Relaxed structures from a DFT study of the aqueous oxidation of the Ge-H bond of GeH(GeH3)2-H (a cluster model of germanium) by HO2⁻; 1 further explicit water, one-step oxidation

They can include metastable forms and fragments. Learned potentials proposed many of the starting structures.

The reactants' complex (3 Ge, 11 H and 3 O atoms, charge -1, singlet), relaxed in B3LYP-D4 in a continuum of water:
17
pbc="F F F"
Ge 0.313 -2.045 0.551
Ge 1.324 0.171 0.585
Ge 1.834 0.941 -1.668
H 0.383 1.181 1.279
O -2.686 1.378 1.252
O -2.405 0.16 2.032
O -2.304 0.653 -1.176
H -0.896 -2.086 -0.403
H -0.161 -2.469 1.958
H 1.347 -3.082 0.062
H 2.629 0.12 1.413
H 0.55 1.026 -2.521
H 2.802 -0.042 -2.36
H 2.493 2.337 -1.654
H -1.441 0.193 2.149
H -2.437 0.944 -0.194
H -1.345 0.619 -1.303

The products' complex (3 Ge, 11 H and 3 O atoms, charge -1, singlet), relaxed in B3LYP-D4 in a continuum of water:
17
pbc="F F F"
Ge -0.103 -2.457 0.01
Ge 0.218 -0.25 1.033
Ge -1.906 0.978 0.996
H 1.966 -0.055 -1.147
O 1.479 0.656 0.177
O 2.305 -0.493 -2.004
O 0.649 2.896 -0.85
H -0.468 -2.322 -1.487
H 1.17 -3.333 0.091
H -1.247 -3.245 0.692
H 0.631 -0.457 2.524
H -2.968 0.313 1.905
H -1.738 2.439 1.479
H -2.499 1.038 -0.431
H 1.543 -0.984 -2.343
H 0.011 3.258 -0.218
H 0.957 2.02 -0.429

A reactant or product on its own (3 H and 3 O atoms, charge -1, singlet), relaxed in B3LYP-D4 in a continuum of water:
6
pbc="F F F"
O 0.289 1.606 0.004
O 0.48 -0.891 -0.533
O -0.595 -1.513 0.263
H 0.349 0.6 -0.223
H -0.381 1.961 -0.597
H -0.143 -1.762 1.086
